Relaxed structures from a DFT study of these cases:
- a 2-atom Al cluster on Mo(110)
- a single Al adatom on Mo(110)
- a 3-atom Al cluster on Mo(110)
- a 4-atom Al cluster on Mo(110)
- a 5-atom Al cluster on Mo(110)
- a 6-atom Al cluster on Mo(110)

They can include metastable forms and reference structures, such as a clean host or a free molecule. Learned potentials proposed many of the starting structures, and made any amorphous part.

A slab (Al6Mo96), relaxed in r2SCAN+rVV10 with the first 48 atoms held:
102
Lattice="10.8887 -7.6995 0 7.2591 10.266 0 0 0 25.2" pbc="T T F"
Mo 7.259 -5.133 2
Mo 9.981 -5.133 2
Mo 3.63 -2.566 2
Mo 6.352 -2.566 2
Mo 9.074 -2.566 2
Mo 11.796 -2.566 2
Mo 0 0 2
Mo 2.722 0 2
Mo 5.444 0 2
Mo 8.166 0 2
Mo 10.889 0 2
Mo 13.611 0 2
Mo 1.815 2.566 2
Mo 4.537 2.566 2
Mo 7.259 2.566 2
Mo 9.981 2.566 2
Mo 12.704 2.566 2
Mo 15.426 2.566 2
Mo 3.63 5.133 2
Mo 6.352 5.133 2
Mo 9.074 5.133 2
Mo 11.796 5.133 2
Mo 5.444 7.7 2
Mo 8.166 7.7 2
Mo 9.074 -6.416 4.223
Mo 5.444 -3.85 4.223
Mo 8.166 -3.85 4.223
Mo 10.889 -3.85 4.223
Mo 1.815 -1.283 4.223
Mo 4.537 -1.283 4.223
Mo 7.259 -1.283 4.223
Mo 9.981 -1.283 4.223
Mo 12.704 -1.283 4.223
Mo 0.907 1.283 4.223
Mo 3.63 1.283 4.223
Mo 6.352 1.283 4.223
Mo 9.074 1.283 4.223
Mo 11.796 1.283 4.223
Mo 14.518 1.283 4.223
Mo 2.722 3.85 4.223
Mo 5.444 3.85 4.223
Mo 8.166 3.85 4.223
Mo 10.889 3.85 4.223
Mo 13.611 3.85 4.223
Mo 4.537 6.416 4.223
Mo 7.259 6.416 4.223
Mo 9.981 6.416 4.223
Mo 6.352 8.983 4.223
Mo 9.985 -5.123 6.43
Mo 12.711 -5.114 6.427
Mo 11.793 -2.544 6.432
Mo 0.007 0.004 6.434
Mo 8.163 -0.002 6.446
Mo 10.887 0.009 6.45
Mo 13.6 -0.003 6.446
Mo 7.264 2.564 6.448
Mo 3.614 5.11 6.417
Mo 6.347 5.112 6.436
Mo 5.442 7.695 6.429
Mo 6.355 -2.578 6.457
Mo 9.064 -2.563 6.455
Mo 2.725 0.014 6.451
Mo 5.445 -0.008 6.453
Mo 4.547 2.554 6.454
Mo 9.986 2.574 6.45
Mo 12.711 2.569 6.477
Mo 15.422 2.553 6.452
Mo 9.076 5.136 6.463
Mo 11.796 5.137 6.476
Mo 14.511 5.131 6.461
Mo 8.17 7.696 6.463
Mo 10.889 7.698 6.469
Mo 4.487 6.346 8.526
Mo 11.846 -6.317 8.605
Mo 10.9 -3.779 8.578
Mo 4.548 -1.29 8.602
Mo 7.262 -1.288 8.584
Mo 9.958 -1.254 8.6
Mo 12.683 -1.263 8.581
Mo 1.86 -1.236 8.639
Mo 3.66 1.264 8.59
Mo 6.363 1.28 8.593
Mo 9.072 1.284 8.583
Mo 11.789 1.291 8.609
Mo 5.473 3.834 8.594
Mo 8.18 3.84 8.6
Mo 16.32 3.829 8.58
Mo 2.741 3.853 8.554
Mo 10.883 3.854 8.594
Mo 7.225 6.355 8.63
Mo 12.716 6.394 8.599
Mo 8.18 -3.835 8.657
Mo 14.494 1.237 8.663
Mo 13.609 3.817 8.673
Mo 9.945 6.435 8.7
Mo 6.366 8.966 8.666
Al 10.085 -5.182 10.574
Al 0.358 0.066 10.703
Al 15.688 2.48 10.748
Al 5.305 7.397 10.654
Al 8.137 7.662 10.72
Al 6.423 8.852 12.416

A slab (Al6Mo96), relaxed in r2SCAN+rVV10 with the first 48 atoms held:
102
Lattice="10.8887 -7.6995 0 7.2591 10.266 0 0 0 25.2" pbc="T T F"
Mo 7.259 -5.133 2
Mo 9.981 -5.133 2
Mo 3.63 -2.566 2
Mo 6.352 -2.566 2
Mo 9.074 -2.566 2
Mo 11.796 -2.566 2
Mo 0 0 2
Mo 2.722 0 2
Mo 5.444 0 2
Mo 8.166 0 2
Mo 10.889 0 2
Mo 13.611 0 2
Mo 1.815 2.566 2
Mo 4.537 2.566 2
Mo 7.259 2.566 2
Mo 9.981 2.566 2
Mo 12.704 2.566 2
Mo 15.426 2.566 2
Mo 3.63 5.133 2
Mo 6.352 5.133 2
Mo 9.074 5.133 2
Mo 11.796 5.133 2
Mo 5.444 7.7 2
Mo 8.166 7.7 2
Mo 9.074 -6.416 4.223
Mo 5.444 -3.85 4.223
Mo 8.166 -3.85 4.223
Mo 10.889 -3.85 4.223
Mo 1.815 -1.283 4.223
Mo 4.537 -1.283 4.223
Mo 7.259 -1.283 4.223
Mo 9.981 -1.283 4.223
Mo 12.704 -1.283 4.223
Mo 0.907 1.283 4.223
Mo 3.63 1.283 4.223
Mo 6.352 1.283 4.223
Mo 9.074 1.283 4.223
Mo 11.796 1.283 4.223
Mo 14.518 1.283 4.223
Mo 2.722 3.85 4.223
Mo 5.444 3.85 4.223
Mo 8.166 3.85 4.223
Mo 10.889 3.85 4.223
Mo 13.611 3.85 4.223
Mo 4.537 6.416 4.223
Mo 7.259 6.416 4.223
Mo 9.981 6.416 4.223
Mo 6.352 8.983 4.223
Mo 6.353 -2.566 6.43
Mo 9.085 -2.557 6.437
Mo 11.797 -2.57 6.449
Mo 5.455 0.021 6.436
Mo 8.182 0.017 6.407
Mo 13.619 0.005 6.446
Mo 9.973 2.549 6.409
Mo 12.701 2.553 6.441
Mo 6.341 5.124 6.429
Mo 9.061 5.122 6.445
Mo 11.79 5.134 6.434
Mo 9.972 -5.134 6.464
Mo 12.695 -5.138 6.455
Mo 3.637 -2.567 6.456
Mo 14.514 -2.564 6.452
Mo 2.73 -0.006 6.46
Mo 10.901 -0.006 6.453
Mo 16.33 0.005 6.453
Mo 4.528 2.564 6.453
Mo 7.254 2.572 6.453
Mo 15.434 2.566 6.479
Mo 18.143 2.568 6.49
Mo 14.513 5.133 6.472
Mo 8.169 7.705 6.457
Mo 7.319 -1.209 8.533
Mo 9.081 1.281 8.549
Mo 10.837 3.763 8.539
Mo 11.776 -6.392 8.598
Mo 10.901 -3.854 8.598
Mo 8.196 -3.784 8.637
Mo 13.606 -3.844 8.587
Mo 10.001 -1.301 8.588
Mo 12.711 -1.288 8.59
Mo 15.409 -1.272 8.587
Mo 4.588 -1.226 8.624
Mo 3.625 1.308 8.595
Mo 6.328 1.288 8.59
Mo 11.817 1.267 8.59
Mo 14.545 1.278 8.6
Mo 8.157 3.838 8.598
Mo 13.562 3.797 8.643
Mo 5.44 3.859 8.575
Mo 7.22 6.37 8.586
Mo 9.027 -6.377 8.711
Mo 1.904 -1.227 8.677
Mo 9.922 6.328 8.661
Mo 12.68 6.425 8.669
Mo 6.388 8.976 8.684
Al 8.169 7.62 10.599
Al 7.135 -5.036 10.717
Al 3.702 -2.596 10.73
Al 6.513 -2.305 10.657
Al 11.615 4.889 10.656
Al 12.677 6.432 12.396

A slab (Al6Mo96), relaxed in RPBE with the first 48 atoms held:
102
Lattice="10.9981 -7.7769 0 7.3321 10.3691 0 0 0 25.4533" pbc="T T F"
Mo 7.332 -5.185 2.02
Mo 10.081 -5.185 2.02
Mo 3.667 -2.592 2.02
Mo 6.416 -2.592 2.02
Mo 9.165 -2.592 2.02
Mo 11.915 -2.592 2.02
Mo 0 0 2.02
Mo 2.749 0 2.02
Mo 5.499 0 2.02
Mo 8.248 0 2.02
Mo 10.998 0 2.02
Mo 13.748 0 2.02
Mo 1.833 2.592 2.02
Mo 4.583 2.592 2.02
Mo 7.332 2.592 2.02
Mo 10.081 2.592 2.02
Mo 12.832 2.592 2.02
Mo 15.581 2.592 2.02
Mo 3.667 5.185 2.02
Mo 6.416 5.185 2.02
Mo 9.165 5.185 2.02
Mo 11.915 5.185 2.02
Mo 5.499 7.777 2.02
Mo 8.248 7.777 2.02
Mo 9.165 -6.481 4.265
Mo 5.499 -3.889 4.265
Mo 8.248 -3.889 4.265
Mo 10.998 -3.889 4.265
Mo 1.833 -1.296 4.265
Mo 4.583 -1.296 4.265
Mo 7.332 -1.296 4.265
Mo 10.081 -1.296 4.265
Mo 12.832 -1.296 4.265
Mo 0.916 1.296 4.265
Mo 3.667 1.296 4.265
Mo 6.416 1.296 4.265
Mo 9.165 1.296 4.265
Mo 11.915 1.296 4.265
Mo 14.664 1.296 4.265
Mo 2.749 3.889 4.265
Mo 5.499 3.889 4.265
Mo 8.248 3.889 4.265
Mo 10.998 3.889 4.265
Mo 13.748 3.889 4.265
Mo 4.583 6.48 4.265
Mo 7.332 6.48 4.265
Mo 10.081 6.48 4.265
Mo 6.416 9.073 4.265
Mo 10.999 -7.759 6.49
Mo 10.096 -5.181 6.52
Mo 6.401 -2.588 6.541
Mo 9.155 -2.597 6.521
Mo 11.904 -2.591 6.52
Mo 14.646 -2.61 6.493
Mo 2.764 0.008 6.488
Mo 5.508 0.006 6.506
Mo 8.248 -0.007 6.518
Mo 10.998 0.007 6.518
Mo 13.739 -0.006 6.505
Mo 16.483 -0.008 6.488
Mo 1.842 2.606 6.506
Mo 4.601 2.61 6.493
Mo 7.342 2.591 6.52
Mo 10.091 2.597 6.521
Mo 12.845 2.588 6.541
Mo 15.579 2.601 6.524
Mo 6.407 5.171 6.506
Mo 9.15 5.181 6.52
Mo 8.247 7.759 6.49
Mo 10.999 7.768 6.524
Mo 11.917 5.186 6.558
Mo 14.661 5.183 6.558
Mo 13.736 -3.868 8.646
Mo 5.511 3.868 8.646
Mo 6.441 9.095 8.61
Mo 9.139 9.051 8.61
Mo 8.236 -3.871 8.675
Mo 10.989 -3.87 8.67
Mo 7.337 -1.298 8.672
Mo 10.08 -1.289 8.666
Mo 12.813 -1.284 8.666
Mo 15.549 -1.332 8.652
Mo 0.986 1.344 8.73
Mo 3.697 1.332 8.652
Mo 6.433 1.283 8.666
Mo 9.167 1.29 8.666
Mo 11.91 1.299 8.672
Mo 8.258 3.87 8.67
Mo 11.01 3.871 8.675
Mo 7.262 6.433 8.73
Mo 9.241 -6.434 8.76
Mo 4.593 -1.222 8.76
Mo 14.654 1.222 8.76
Mo 13.783 3.874 8.757
Mo 10.005 6.434 8.761
Mo 12.796 6.495 8.757
Al 3.683 -2.596 10.83
Al 2.712 0.008 10.754
Al 15.563 2.597 10.83
Al 18.283 2.615 10.829
Al 5.536 7.769 10.753
Al 8.296 7.755 10.829

A slab (Al6Mo96), relaxed in PBEsol with the first 48 atoms held:
102
Lattice="10.8412 -7.6659 0 7.2275 10.2212 0 0 0 25.0901" pbc="T T F"
Mo 7.227 -5.111 1.991
Mo 9.938 -5.111 1.991
Mo 3.614 -2.555 1.991
Mo 6.324 -2.555 1.991
Mo 9.034 -2.555 1.991
Mo 11.745 -2.555 1.991
Mo 0 0 1.991
Mo 2.71 0 1.991
Mo 5.42 0 1.991
Mo 8.13 0 1.991
Mo 10.841 0 1.991
Mo 13.552 0 1.991
Mo 1.807 2.555 1.991
Mo 4.517 2.555 1.991
Mo 7.227 2.555 1.991
Mo 9.937 2.555 1.991
Mo 12.649 2.555 1.991
Mo 15.359 2.555 1.991
Mo 3.614 5.111 1.991
Mo 6.324 5.111 1.991
Mo 9.035 5.111 1.991
Mo 11.745 5.111 1.991
Mo 5.42 7.666 1.991
Mo 8.13 7.666 1.991
Mo 9.034 -6.388 4.205
Mo 5.42 -3.833 4.205
Mo 8.13 -3.833 4.205
Mo 10.841 -3.833 4.205
Mo 1.807 -1.277 4.205
Mo 4.517 -1.277 4.205
Mo 7.227 -1.278 4.205
Mo 9.938 -1.278 4.205
Mo 12.649 -1.277 4.205
Mo 0.903 1.277 4.205
Mo 3.614 1.277 4.205
Mo 6.324 1.277 4.205
Mo 9.034 1.277 4.205
Mo 11.745 1.277 4.205
Mo 14.455 1.277 4.205
Mo 2.71 3.833 4.205
Mo 5.42 3.833 4.205
Mo 8.13 3.833 4.205
Mo 10.841 3.833 4.205
Mo 13.552 3.833 4.205
Mo 4.517 6.388 4.205
Mo 7.227 6.388 4.205
Mo 9.938 6.388 4.205
Mo 6.324 8.944 4.205
Mo 10.843 -7.649 6.398
Mo 9.949 -5.108 6.423
Mo 12.655 -5.098 6.411
Mo 6.313 -2.553 6.442
Mo 9.026 -2.56 6.424
Mo 11.735 -2.554 6.424
Mo 14.437 -2.572 6.397
Mo 2.723 0.007 6.393
Mo 5.429 0.004 6.409
Mo 8.131 -0.007 6.421
Mo 10.841 0.007 6.421
Mo 13.543 -0.004 6.409
Mo 16.249 -0.007 6.393
Mo 4.535 2.572 6.397
Mo 7.237 2.554 6.424
Mo 9.946 2.56 6.424
Mo 12.659 2.553 6.442
Mo 15.357 2.564 6.428
Mo 6.317 5.098 6.411
Mo 9.023 5.108 6.423
Mo 8.129 7.649 6.398
Mo 10.843 7.657 6.428
Mo 11.748 5.112 6.457
Mo 14.452 5.109 6.457
Mo 13.539 -3.812 8.528
Mo 9.936 -1.271 8.542
Mo 12.628 -1.265 8.545
Mo 15.323 -1.318 8.526
Mo 3.649 1.318 8.525
Mo 6.344 1.265 8.545
Mo 9.036 1.271 8.542
Mo 5.433 3.812 8.527
Mo 9.014 8.923 8.488
Mo 6.344 8.964 8.488
Mo 9.105 -6.337 8.63
Mo 8.119 -3.815 8.554
Mo 10.831 -3.813 8.551
Mo 7.236 -1.281 8.551
Mo 4.533 -1.205 8.627
Mo 14.439 1.205 8.627
Mo 0.972 1.327 8.602
Mo 11.737 1.281 8.551
Mo 8.141 3.813 8.551
Mo 10.853 3.815 8.554
Mo 13.582 3.821 8.628
Mo 7.159 6.339 8.602
Mo 9.867 6.337 8.63
Mo 12.618 6.4 8.628
Al 2.686 0.007 10.596
Al 5.445 7.658 10.596
Al 3.657 -2.574 10.663
Al 15.315 2.574 10.663
Al 18.015 2.585 10.669
Al 8.185 7.637 10.669

A slab (Al6Mo96), relaxed in RPBE with the first 48 atoms held:
102
Lattice="10.9981 -7.7769 0 7.3321 10.3691 0 0 0 25.4533" pbc="T T F"
Mo 7.332 -5.185 2.02
Mo 10.081 -5.185 2.02
Mo 3.667 -2.592 2.02
Mo 6.416 -2.592 2.02
Mo 9.165 -2.592 2.02
Mo 11.915 -2.592 2.02
Mo 0 0 2.02
Mo 2.749 0 2.02
Mo 5.499 0 2.02
Mo 8.248 0 2.02
Mo 10.998 0 2.02
Mo 13.748 0 2.02
Mo 1.833 2.592 2.02
Mo 4.583 2.592 2.02
Mo 7.332 2.592 2.02
Mo 10.081 2.592 2.02
Mo 12.832 2.592 2.02
Mo 15.581 2.592 2.02
Mo 3.667 5.185 2.02
Mo 6.416 5.185 2.02
Mo 9.165 5.185 2.02
Mo 11.915 5.185 2.02
Mo 5.499 7.777 2.02
Mo 8.248 7.777 2.02
Mo 9.165 -6.481 4.265
Mo 5.499 -3.889 4.265
Mo 8.248 -3.889 4.265
Mo 10.998 -3.889 4.265
Mo 1.833 -1.296 4.265
Mo 4.583 -1.296 4.265
Mo 7.332 -1.296 4.265
Mo 10.081 -1.296 4.265
Mo 12.832 -1.296 4.265
Mo 0.916 1.296 4.265
Mo 3.667 1.296 4.265
Mo 6.416 1.296 4.265
Mo 9.165 1.296 4.265
Mo 11.915 1.296 4.265
Mo 14.664 1.296 4.265
Mo 2.749 3.889 4.265
Mo 5.499 3.889 4.265
Mo 8.248 3.889 4.265
Mo 10.998 3.889 4.265
Mo 13.748 3.889 4.265
Mo 4.583 6.48 4.265
Mo 7.332 6.48 4.265
Mo 10.081 6.48 4.265
Mo 6.416 9.073 4.265
Mo 10.07 -5.186 6.535
Mo 12.821 -5.192 6.521
Mo 3.674 -2.593 6.522
Mo 6.416 -2.594 6.495
Mo 9.174 -2.583 6.502
Mo 11.915 -2.597 6.514
Mo 14.66 -2.589 6.517
Mo 2.76 -0.008 6.527
Mo 5.511 0.017 6.502
Mo 8.264 0.016 6.471
Mo 11.012 -0.007 6.518
Mo 13.757 0.005 6.512
Mo 16.496 0.008 6.52
Mo 4.573 2.589 6.518
Mo 7.325 2.598 6.519
Mo 10.073 2.576 6.472
Mo 12.828 2.582 6.507
Mo 15.588 2.594 6.549
Mo 6.405 5.178 6.493
Mo 9.153 5.173 6.51
Mo 11.907 5.188 6.502
Mo 14.659 5.185 6.537
Mo 8.254 7.78 6.525
Mo 18.325 2.594 6.558
Mo 7.389 -1.225 8.617
Mo 9.171 1.294 8.62
Mo 10.947 3.806 8.624
Mo 11.895 -6.458 8.679
Mo 11.009 -3.89 8.678
Mo 13.743 -3.885 8.664
Mo 8.274 -3.824 8.72
Mo 10.1 -1.313 8.663
Mo 12.839 -1.3 8.668
Mo 15.567 -1.286 8.666
Mo 4.634 -1.244 8.71
Mo 3.663 1.319 8.672
Mo 6.393 1.3 8.666
Mo 11.934 1.281 8.665
Mo 14.69 1.289 8.679
Mo 13.699 3.839 8.727
Mo 5.495 3.899 8.652
Mo 8.239 3.878 8.673
Mo 7.295 6.437 8.669
Mo 10.023 6.393 8.749
Mo 9.117 -6.44 8.792
Mo 1.923 -1.243 8.756
Mo 12.808 6.489 8.752
Mo 6.454 9.066 8.765
Al 8.25 7.697 10.721
Al 7.214 -5.092 10.833
Al 3.732 -2.616 10.85
Al 6.576 -2.325 10.774
Al 11.73 4.941 10.773
Al 5.476 -3.871 12.556

A slab (Al6Mo96), relaxed in PBEsol with the first 48 atoms held:
102
Lattice="10.8412 -7.6659 0 7.2275 10.2212 0 0 0 25.0901" pbc="T T F"
Mo 7.227 -5.111 1.991
Mo 9.938 -5.111 1.991
Mo 3.614 -2.555 1.991
Mo 6.324 -2.555 1.991
Mo 9.034 -2.555 1.991
Mo 11.745 -2.555 1.991
Mo 0 0 1.991
Mo 2.71 0 1.991
Mo 5.42 0 1.991
Mo 8.13 0 1.991
Mo 10.841 0 1.991
Mo 13.552 0 1.991
Mo 1.807 2.555 1.991
Mo 4.517 2.555 1.991
Mo 7.227 2.555 1.991
Mo 9.937 2.555 1.991
Mo 12.649 2.555 1.991
Mo 15.359 2.555 1.991
Mo 3.614 5.111 1.991
Mo 6.324 5.111 1.991
Mo 9.035 5.111 1.991
Mo 11.745 5.111 1.991
Mo 5.42 7.666 1.991
Mo 8.13 7.666 1.991
Mo 9.034 -6.388 4.205
Mo 5.42 -3.833 4.205
Mo 8.13 -3.833 4.205
Mo 10.841 -3.833 4.205
Mo 1.807 -1.277 4.205
Mo 4.517 -1.277 4.205
Mo 7.227 -1.278 4.205
Mo 9.938 -1.278 4.205
Mo 12.649 -1.277 4.205
Mo 0.903 1.277 4.205
Mo 3.614 1.277 4.205
Mo 6.324 1.277 4.205
Mo 9.034 1.277 4.205
Mo 11.745 1.277 4.205
Mo 14.455 1.277 4.205
Mo 2.71 3.833 4.205
Mo 5.42 3.833 4.205
Mo 8.13 3.833 4.205
Mo 10.841 3.833 4.205
Mo 13.552 3.833 4.205
Mo 4.517 6.388 4.205
Mo 7.227 6.388 4.205
Mo 9.938 6.388 4.205
Mo 6.324 8.944 4.205
Mo 9.928 -5.113 6.437
Mo 12.638 -5.119 6.424
Mo 3.621 -2.557 6.429
Mo 6.324 -2.559 6.4
Mo 11.745 -2.561 6.418
Mo 14.452 -2.551 6.42
Mo 9.043 -2.548 6.405
Mo 2.718 -0.008 6.43
Mo 5.431 0.016 6.406
Mo 8.145 0.015 6.374
Mo 10.855 -0.007 6.423
Mo 13.56 0.006 6.416
Mo 16.26 0.009 6.422
Mo 9.93 2.54 6.376
Mo 12.646 2.546 6.41
Mo 4.508 2.552 6.421
Mo 7.221 2.562 6.423
Mo 6.314 5.105 6.396
Mo 9.023 5.101 6.415
Mo 11.738 5.114 6.407
Mo 14.45 5.11 6.441
Mo 8.136 7.67 6.429
Mo 15.367 2.557 6.451
Mo 18.064 2.557 6.458
Mo 13.547 -3.829 8.54
Mo 9.959 -1.295 8.543
Mo 12.655 -1.282 8.544
Mo 15.343 -1.267 8.545
Mo 7.288 -1.202 8.488
Mo 6.301 1.285 8.546
Mo 9.04 1.275 8.499
Mo 11.765 1.261 8.545
Mo 10.788 3.747 8.496
Mo 5.417 3.842 8.53
Mo 7.186 6.342 8.54
Mo 11.725 -6.365 8.557
Mo 8.161 -3.77 8.592
Mo 10.854 -3.835 8.558
Mo 1.891 -1.224 8.628
Mo 4.569 -1.22 8.582
Mo 3.609 1.302 8.552
Mo 14.479 1.269 8.559
Mo 8.12 3.822 8.554
Mo 13.505 3.781 8.6
Mo 9.878 6.305 8.622
Mo 12.627 6.396 8.628
Mo 6.359 8.938 8.636
Mo 8.99 -6.351 8.663
Al 6.493 -2.29 10.615
Al 11.558 4.866 10.616
Al 8.12 7.59 10.562
Al 7.121 -5.028 10.675
Al 3.679 -2.569 10.691
Al 5.4 -3.816 12.372
